Relaxed structures: Fd-3m YIr2(110) on Cmcm TiSi2(021)

2 cells of YIr2(110) on 3 of TiSi2(021), with [1-12] along [31-2]; the film is strained by +1.6% and −0.5% in the plane and −0.4% along its normal. The learned potential PET-MAD placed the film on the substrate, for up to three pairs of terminations. DFT then relaxed up to 6 Å on each side of the interface, with the rest of the substrate held and the rest of the film rigid, and the same atoms of each slab alone.

The interface (40 Ir, 48 Si, 24 Ti and 20 Y atoms), relaxed in r2SCAN+rVV10:
132
Lattice="5.2836 7.6333 0 -5.2836 7.6333 0 0 0 38.4" pbc="T T F"
Si -0.002 2.652 6.932
Si -1.763 10.286 6.932
Si 1.759 10.286 6.932
Si -3.523 6.154 7.29
Si 0 6.154 7.29
Si 3.522 6.154 7.29
Ti -3.524 8.674 7.984
Ti -0.001 8.674 7.984
Ti 3.521 8.674 7.984
Ti -1.762 4.281 8.209
Ti 1.76 4.281 8.209
Ti -0.001 11.914 8.209
Si -1.76 6.868 8.809
Si 1.762 6.868 8.809
Si 0.001 14.501 8.809
Si -0.001 2.443 9.239
Si -1.762 10.077 9.239
Si 1.76 10.077 9.239
Si -0.002 4.677 10.036
Si -1.763 12.31 10.036
Si 1.759 12.31 10.036
Si -3.52 7.742 10.437
Si 0.002 7.742 10.437
Si 3.524 7.742 10.437
Ti -1.762 2.666 11.108
Ti 1.76 2.666 11.108
Ti -0.001 10.3 11.108
Ti -1.762 5.973 11.373
Ti 1.761 5.973 11.373
Ti 0 13.607 11.373
Si 0 0.902 11.993
Si -1.761 8.536 11.993
Si 1.761 8.536 11.993
Si 0 4.025 12.359
Si -1.761 11.659 12.359
Si 1.761 11.659 12.359
Si -3.522 6.251 13.199
Si 0 6.251 13.199
Si 3.522 6.251 13.199
Si -3.52 9.369 13.581
Si 0.002 9.369 13.578
Si 3.526 9.364 13.582
Ti -1.757 4.339 14.178
Ti 1.75 4.336 14.205
Ti 0.014 11.969 14.198
Ti -1.766 7.619 14.524
Ti 1.767 7.595 14.508
Ti 0.005 15.219 14.503
Si 0.01 2.542 15.118
Si -1.755 10.235 15.094
Si 1.761 10.184 15.117
Si -0.002 5.636 15.549
Si 3.539 5.639 15.535
Si -3.525 5.624 15.562
Si 0.04 7.801 16.419
Si 3.54 7.806 16.428
Si -3.566 7.771 16.461
Si -1.743 3.44 16.62
Si 0.062 11.026 16.75
Si 1.714 3.387 16.753
Ti -1.745 6.022 17.387
Ti 1.782 5.957 17.437
Ti -1.77 9.235 17.414
Ti 1.82 9.243 17.529
Ti -0.021 13.579 17.504
Ti -0.042 1.603 17.568
Si -1.751 11.653 18.281
Si -0.267 4.031 18.481
Si 2.164 11.621 18.509
Si 3.453 7.567 18.852
Si -3.461 7.938 18.949
Si -0.1 7.857 18.868
Ir 3.589 9.93 19.637
Ir 0.707 5.779 19.7
Ir 1.298 13.382 19.698
Ir -1.626 9.776 19.822
Ir 5.07 7.844 20.625
Y 1.07 2.913 20.914
Ir 2.33 7.769 20.948
Y -1.595 12.756 20.902
Y 0.953 10.534 20.977
Y -1.631 4.995 21.072
Ir -0.282 7.829 21.243
Ir -2.925 7.82 21.259
Ir 3.678 9.684 22.312
Ir 1.096 5.891 22.398
Ir 0.932 13.549 22.374
Ir -1.632 9.66 22.516
Ir -0.281 3.939 23.645
Y 3.666 6.865 23.594
Ir 2.322 11.586 23.599
Ir 2.346 3.985 23.672
Y -4.305 8.749 23.671
Y 1.056 8.753 23.713
Ir -0.312 11.628 23.695
Y -1.619 6.803 23.759
Ir 1.017 5.888 25.01
Ir -1.625 9.705 25.009
Ir 3.659 9.705 25.009
Ir 1.017 13.521 25.01
Y 1.016 3.023 26.332
Y -1.626 4.932 26.332
Ir -2.944 7.798 26.333
Ir -0.309 7.791 26.331
Ir 2.34 7.798 26.333
Ir 4.975 7.791 26.331
Y 1.016 10.657 26.332
Y -1.626 12.566 26.332
Ir 1.02 5.873 27.685
Ir -1.623 9.719 27.686
Ir 3.66 9.719 27.686
Ir 1.02 13.506 27.685
Y -1.621 6.849 28.89
Y 3.663 6.848 28.89
Y -4.263 8.743 28.889
Y 1.021 8.743 28.889
Ir -0.3 3.978 28.973
Ir 2.341 3.98 28.974
Ir -0.3 11.611 28.973
Ir 2.341 11.613 28.974
Ir 1.021 5.801 30.404
Ir -1.622 9.793 30.407
Ir 3.662 9.793 30.407
Ir 1.021 13.435 30.404
Ir -2.937 7.793 31.339
Ir -0.297 7.8 31.339
Ir 2.346 7.793 31.339
Ir 4.986 7.8 31.339
Y 1.027 2.864 31.533
Y -1.615 5.103 31.536
Y 1.027 10.497 31.533
Y -1.615 12.736 31.536

The strained slab of Fd-3m YIr2(110) alone (40 Ir and 20 Y atoms), relaxed in r2SCAN+rVV10:
60
Lattice="5.2836 7.6333 0 -5.2836 7.6333 0 0 0 25.6" pbc="T T F"
Ir 1.058 5.793 6.977
Ir -1.585 9.816 6.977
Ir 3.699 9.816 6.978
Ir 1.057 13.427 6.976
Y 1.056 2.949 7.919
Y -1.585 5.022 7.92
Y 1.056 10.582 7.919
Y -1.585 12.655 7.92
Ir -2.905 7.804 8.167
Ir -0.263 7.802 8.163
Ir 2.379 7.804 8.167
Ir 5.02 7.801 8.163
Ir 1.057 5.905 9.519
Ir -1.584 9.701 9.519
Ir 3.699 9.701 9.52
Ir 1.057 13.538 9.519
Y -1.587 6.837 10.736
Y 3.696 6.836 10.736
Y -4.229 8.77 10.737
Y 1.055 8.77 10.737
Ir -0.267 3.99 10.758
Ir 2.376 3.985 10.755
Ir -0.267 11.624 10.757
Ir 2.376 11.618 10.755
Ir 1.055 5.896 12.113
Ir -1.587 9.713 12.113
Ir 3.696 9.713 12.113
Ir 1.055 13.529 12.113
Y 1.053 3.032 13.436
Y -1.588 4.941 13.435
Ir -2.906 7.806 13.437
Ir -0.271 7.799 13.434
Ir 2.377 7.806 13.437
Ir 5.012 7.799 13.434
Y 1.053 10.665 13.436
Y -1.588 12.574 13.435
Ir 1.057 5.881 14.788
Ir -1.586 9.727 14.789
Ir 3.698 9.727 14.789
Ir 1.057 13.515 14.788
Y -1.583 6.857 15.994
Y 3.7 6.857 15.994
Y -4.225 8.751 15.993
Y 1.058 8.751 15.993
Ir -0.262 3.986 16.076
Ir 2.378 3.988 16.077
Ir -0.262 11.62 16.076
Ir 2.378 11.621 16.077
Ir 1.059 5.81 17.507
Ir -1.584 9.801 17.51
Ir 3.7 9.801 17.51
Ir 1.059 13.443 17.507
Ir -2.899 7.801 18.442
Ir -0.26 7.808 18.442
Ir 2.384 7.801 18.442
Ir 5.024 7.808 18.442
Y 1.065 2.872 18.637
Y -1.577 5.111 18.639
Y 1.065 10.505 18.637
Y -1.577 12.744 18.639

The interface (40 Ir, 48 Si, 24 Ti and 20 Y atoms), relaxed in r2SCAN+rVV10:
132
Lattice="5.2836 7.6333 0 -5.2836 7.6333 0 0 0 40.32" pbc="T T F"
Si -0.002 2.652 7.359
Si -1.763 10.286 7.359
Si 1.759 10.286 7.359
Si -3.523 6.154 7.717
Si 0 6.154 7.717
Si 3.522 6.154 7.717
Ti -3.524 8.674 8.411
Ti -0.001 8.674 8.411
Ti 3.521 8.674 8.411
Ti -1.762 4.281 8.636
Ti 1.76 4.281 8.636
Ti -0.001 11.914 8.636
Si -1.76 6.868 9.236
Si 1.762 6.868 9.236
Si 0.001 14.501 9.236
Si -0.001 2.443 9.666
Si -1.762 10.077 9.666
Si 1.76 10.077 9.666
Si -0.002 4.677 10.463
Si -1.763 12.31 10.463
Si 1.759 12.31 10.463
Si -3.52 7.742 10.864
Si 0.002 7.742 10.864
Si 3.524 7.742 10.864
Ti -1.762 2.666 11.535
Ti 1.76 2.666 11.535
Ti -0.001 10.3 11.535
Ti -1.762 5.973 11.801
Ti 1.761 5.973 11.801
Ti 0 13.607 11.801
Si 0 0.902 12.42
Si -1.761 8.536 12.42
Si 1.761 8.536 12.42
Si 0 4.025 12.787
Si -1.761 11.659 12.787
Si 1.761 11.659 12.787
Si -3.522 6.251 13.626
Si 0 6.251 13.626
Si 3.522 6.251 13.626
Si -3.518 9.368 14.019
Si -0.001 9.367 14.023
Si 3.522 9.381 14.014
Ti -1.759 4.33 14.637
Ti 1.774 4.312 14.629
Ti -0.013 11.946 14.633
Ti -1.75 7.603 14.931
Ti 1.772 7.61 14.934
Ti 5.263 7.614 14.935
Si 0.004 2.555 15.573
Si -1.762 10.181 15.604
Si 1.766 10.177 15.58
Si -3.587 5.634 15.921
Si 0.082 5.647 15.934
Si 3.509 5.674 15.96
Si -3.546 7.835 16.796
Si 0.044 7.829 16.867
Si 3.512 7.88 16.859
Si -1.758 3.391 17.154
Si 1.743 3.408 17.213
Si 0.034 11.019 17.197
Ti -1.758 6.008 17.572
Ti -0.05 13.607 17.779
Ti 1.811 5.983 17.869
Ti 0.032 1.648 18.023
Ti -1.777 9.157 18.006
Ti 1.754 9.288 18.089
Si -0.107 4.224 18.744
Si -1.726 11.606 18.674
Si 1.856 11.882 18.723
Si -3.596 7.42 19.135
Si 0.023 7.492 19.257
Si 3.65 7.835 19.257
Ir -1.803 5.727 20.015
Ir 3.437 5.674 20.13
Ir 1.891 7.883 20.882
Y -1.887 2.853 21.037
Y 0.743 12.726 21.291
Y 0.763 5.104 21.359
Ir -3.289 7.812 21.371
Ir 4.652 7.854 21.413
Y -1.935 10.501 21.377
Ir -0.648 7.84 21.47
Ir 0.756 9.658 22.641
Ir 0.732 2.044 22.671
Ir -1.951 5.998 22.737
Ir 3.321 5.97 22.695
Ir -0.601 4.036 23.873
Y 3.343 8.831 23.895
Ir -0.603 11.661 23.867
Ir 2.03 11.658 23.887
Ir 2.016 4.032 23.958
Y -4.589 6.872 24.023
Y 0.73 6.903 24.011
Y -1.932 8.803 24.057
Ir 0.698 2.129 25.286
Ir -1.924 5.91 25.286
Ir 3.378 5.907 25.286
Ir 0.703 9.785 25.283
Y -1.934 3.071 26.599
Y 0.707 4.979 26.599
Ir -3.252 7.838 26.6
Ir -0.617 7.845 26.598
Ir 2.031 7.838 26.6
Ir 4.666 7.845 26.598
Y -1.934 10.704 26.599
Y 0.707 12.613 26.599
Ir -1.932 5.921 27.893
Ir 3.351 5.921 27.893
Ir 0.71 2.124 27.955
Ir 0.71 9.757 27.955
Y -4.576 6.881 29.215
Y 0.707 6.881 29.215
Y -1.934 8.826 29.217
Y 3.349 8.826 29.217
Ir -0.597 4.03 29.271
Ir 2.018 4.033 29.264
Ir -0.597 11.663 29.271
Ir 2.018 11.666 29.264
Ir -1.931 5.925 30.488
Ir 3.353 5.925 30.488
Ir 0.711 2.192 30.714
Ir 0.711 9.825 30.714
Ir -3.244 7.852 31.698
Ir -0.609 7.852 31.698
Ir 2.04 7.852 31.698
Ir 4.675 7.852 31.698
Y -1.928 3.01 31.932
Y -1.928 10.643 31.932
Y 0.714 5.187 32.054
Y 0.714 12.82 32.054
Ir -1.916 5.798 33.018
Ir 3.368 5.798 33.018

The strained slab of Fd-3m YIr2(110) alone (40 Ir and 20 Y atoms), relaxed in r2SCAN+rVV10:
60
Lattice="5.2836 7.6333 0 -5.2836 7.6333 0 0 0 25.92" pbc="T T F"
Ir -1.917 5.743 6.558
Ir 3.366 5.743 6.558
Y 0.723 5.182 7.517
Y 0.723 12.815 7.517
Y -1.919 3.007 7.686
Y -1.919 10.64 7.686
Ir -3.236 7.818 7.833
Ir -0.603 7.816 7.833
Ir 2.048 7.818 7.833
Ir 4.68 7.816 7.833
Ir 0.722 2.099 8.954
Ir 0.722 9.732 8.954
Ir -1.92 5.947 9.1
Ir 3.363 5.947 9.1
Ir -0.59 4.016 10.277
Ir 2.032 4.017 10.277
Y -4.563 6.855 10.347
Y 0.721 6.855 10.347
Y -1.921 8.791 10.338
Y 3.363 8.79 10.338
Ir -0.59 11.65 10.277
Ir 2.032 11.651 10.277
Ir 0.721 2.104 11.624
Ir 0.721 9.737 11.624
Ir -1.921 5.911 11.657
Ir 3.363 5.911 11.657
Y -1.923 3.056 12.966
Y 0.719 4.965 12.966
Ir -3.241 7.824 12.967
Ir -0.606 7.831 12.965
Ir 2.043 7.824 12.967
Ir 4.678 7.831 12.965
Y -1.923 10.69 12.966
Y 0.719 12.598 12.966
Ir 0.721 2.11 14.322
Ir -1.921 5.907 14.26
Ir 3.363 5.907 14.26
Ir 0.721 9.743 14.322
Ir -0.586 4.016 15.638
Ir 2.03 4.019 15.63
Y -4.565 6.866 15.582
Y 0.719 6.866 15.582
Y -1.923 8.812 15.583
Y 3.361 8.812 15.583
Ir -0.586 11.649 15.638
Ir 2.03 11.652 15.63
Ir -1.92 5.911 16.855
Ir 3.364 5.911 16.855
Ir 0.723 2.178 17.08
Ir 0.723 9.811 17.08
Ir -3.232 7.838 18.064
Ir -0.597 7.837 18.064
Ir 2.051 7.838 18.064
Ir 4.686 7.837 18.064
Y -1.917 2.996 18.299
Y -1.917 10.629 18.299
Y 0.725 5.172 18.421
Y 0.725 12.806 18.421
Ir -1.904 5.784 19.384
Ir 3.38 5.784 19.384

The interface (40 Ir, 48 Si, 24 Ti and 20 Y atoms), relaxed in r2SCAN+rVV10:
132
Lattice="5.2836 7.6333 0 -5.2836 7.6333 0 0 0 38.4" pbc="T T F"
Si -0.002 2.652 6.689
Si -1.763 10.286 6.689
Si 1.759 10.286 6.689
Si -3.523 6.154 7.048
Si 0 6.154 7.048
Si 3.522 6.154 7.048
Ti -3.524 8.674 7.741
Ti -0.001 8.674 7.741
Ti 3.521 8.674 7.741
Ti -1.762 4.281 7.966
Ti 1.76 4.281 7.966
Ti -0.001 11.914 7.966
Si -1.76 6.868 8.566
Si 1.762 6.868 8.566
Si 0.001 14.501 8.566
Si -0.001 2.443 8.997
Si -1.762 10.077 8.997
Si 1.76 10.077 8.997
Si -0.002 4.677 9.793
Si -1.763 12.31 9.793
Si 1.759 12.31 9.793
Si -3.52 7.742 10.194
Si 0.002 7.742 10.194
Si 3.524 7.742 10.194
Ti -1.762 2.666 10.865
Ti 1.76 2.666 10.865
Ti -0.001 10.3 10.865
Ti -1.762 5.973 11.131
Ti 1.761 5.973 11.131
Ti 0 13.607 11.131
Si 0 0.902 11.751
Si -1.761 8.536 11.751
Si 1.761 8.536 11.751
Si 0 4.025 12.117
Si -1.761 11.659 12.117
Si 1.761 11.659 12.117
Si -3.522 6.251 12.957
Si 0 6.251 12.957
Si 3.522 6.251 12.957
Si -3.548 9.369 13.348
Si -0.001 9.364 13.34
Si 3.539 9.372 13.352
Ti -0.005 11.963 13.932
Ti -1.767 4.331 13.979
Ti 1.762 4.328 13.978
Ti -1.785 7.588 14.265
Ti 1.788 7.596 14.264
Ti -0.008 15.234 14.279
Si -1.804 10.18 14.864
Si 1.79 10.192 14.861
Si -0.007 2.554 14.953
Si -0.01 5.575 15.3
Si -3.567 5.654 15.299
Si 3.555 5.688 15.289
Si 0.001 7.763 16.078
Si -3.536 7.823 16.217
Si 3.537 7.806 16.296
Si -0.032 11.012 16.356
Si -1.759 3.393 16.612
Si 1.744 3.392 16.588
Ti 1.808 5.945 17.099
Ti -1.83 5.964 17.141
Ti -1.697 9.201 17.237
Ti 1.677 9.237 17.224
Ti -0.014 13.677 17.244
Ti 0.031 1.646 17.357
Si 1.544 11.731 17.911
Si -1.613 11.7 17.953
Si -0.032 4.318 18.252
Si 0.045 7.395 18.381
Si -3.255 7.691 18.719
Si 2.569 7.675 18.995
Ir 3.762 5.65 19.622
Ir 1.258 13.201 19.681
Ir 1.116 5.89 19.931
Ir -1.429 6.198 19.89
Y 1.971 3.034 19.987
Y 3.031 10.715 20.005
Y -0.143 9.541 20.169
Y -0.208 0.585 20.306
Ir -2.853 7.879 21.281
Ir 2.447 7.887 21.359
Ir -0.247 4.284 21.468
Ir -0.184 12.004 21.465
Ir 1.078 2.192 22.634
Y -2.815 5.086 22.648
Y 2.412 5.071 22.614
Y -0.184 7.109 22.614
Ir -1.557 9.884 22.616
Ir 1.152 9.887 22.648
Ir 3.793 9.783 22.686
Y -0.202 14.509 22.927
Ir -0.215 4.143 24.022
Ir -2.842 7.975 23.971
Ir 2.428 7.995 24.033
Ir -0.225 11.676 24.046
Y -0.215 1.267 25.336
Ir -4.175 6.041 25.337
Ir -1.54 6.034 25.335
Ir 1.109 6.041 25.337
Ir 3.744 6.034 25.335
Y -0.215 8.9 25.336
Y -2.857 10.809 25.336
Y 2.427 10.809 25.336
Ir -0.214 4.132 26.658
Ir -2.855 7.948 26.659
Ir 2.428 7.948 26.659
Ir -0.214 11.765 26.658
Ir -1.531 2.225 28.03
Ir 1.106 2.219 28.03
Y -2.857 5.081 28.034
Y 2.427 5.081 28.034
Y -0.216 6.994 28.032
Ir -1.531 9.858 28.03
Ir 1.106 9.852 28.03
Y -0.216 14.627 28.032
Ir -0.213 4.111 29.292
Ir -2.854 7.97 29.29
Ir 2.43 7.97 29.29
Ir -0.213 11.745 29.292
Ir -4.168 6.043 30.602
Ir -1.532 6.036 30.61
Ir 1.116 6.043 30.602
Ir 3.752 6.036 30.61
Y -0.21 1.17 30.853
Y -0.21 8.804 30.853
Y -2.852 10.905 30.853
Y 2.431 10.905 30.853
Ir -0.202 4.034 31.813
Ir -2.843 8.054 31.813
Ir 2.44 8.054 31.813
Ir -0.202 11.667 31.813

The strained slab of Fd-3m YIr2(110) alone (40 Ir and 20 Y atoms), relaxed in r2SCAN+rVV10:
60
Lattice="5.2836 7.6333 0 -5.2836 7.6333 0 0 0 25.6" pbc="T T F"
Y -0.243 0.942 7.015
Y -0.243 8.575 7.015
Y -2.884 10.819 7.014
Y 2.399 10.819 7.014
Ir -1.564 5.882 7.067
Ir 1.078 5.88 7.067
Ir 3.72 5.882 7.067
Ir 1.078 13.513 7.067
Ir -0.244 3.97 8.162
Ir -2.885 7.791 8.163
Ir 2.399 7.791 8.163
Ir -0.244 11.603 8.162
Ir 1.077 2.064 9.484
Ir -1.565 9.697 9.485
Ir 1.077 9.697 9.484
Ir 3.719 9.697 9.485
Y -2.886 4.941 9.607
Y 2.398 4.941 9.607
Y -0.244 6.818 9.608
Y -0.244 14.452 9.608
Ir -0.243 3.992 10.79
Ir -2.886 7.77 10.791
Ir 2.398 7.77 10.791
Ir -0.243 11.625 10.79
Y -0.246 1.107 12.164
Ir -1.571 5.875 12.163
Ir 1.078 5.882 12.165
Ir 3.713 5.875 12.163
Y -0.246 8.741 12.164
Y -2.888 10.65 12.164
Y 2.396 10.649 12.164
Ir 1.078 13.515 12.165
Ir -0.245 3.972 13.486
Ir -2.886 7.788 13.487
Ir 2.397 7.788 13.487
Ir -0.245 11.605 13.486
Ir 1.075 2.059 14.857
Y -2.888 4.921 14.861
Y 2.396 4.921 14.861
Y -0.247 6.834 14.859
Ir -1.562 9.698 14.858
Ir 1.075 9.693 14.857
Ir 3.722 9.698 14.858
Y -0.247 14.468 14.859
Ir -0.244 3.952 16.12
Ir -2.885 7.81 16.118
Ir 2.399 7.81 16.118
Ir -0.244 11.585 16.12
Ir -1.563 5.876 17.438
Ir 1.085 5.883 17.43
Ir 3.721 5.876 17.438
Ir 1.085 13.517 17.43
Y -0.241 1.011 17.681
Y -0.241 8.644 17.681
Y -2.883 10.746 17.68
Y 2.4 10.746 17.68
Ir -0.233 3.874 18.641
Ir -2.874 7.894 18.641
Ir 2.409 7.894 18.641
Ir -0.233 11.507 18.641
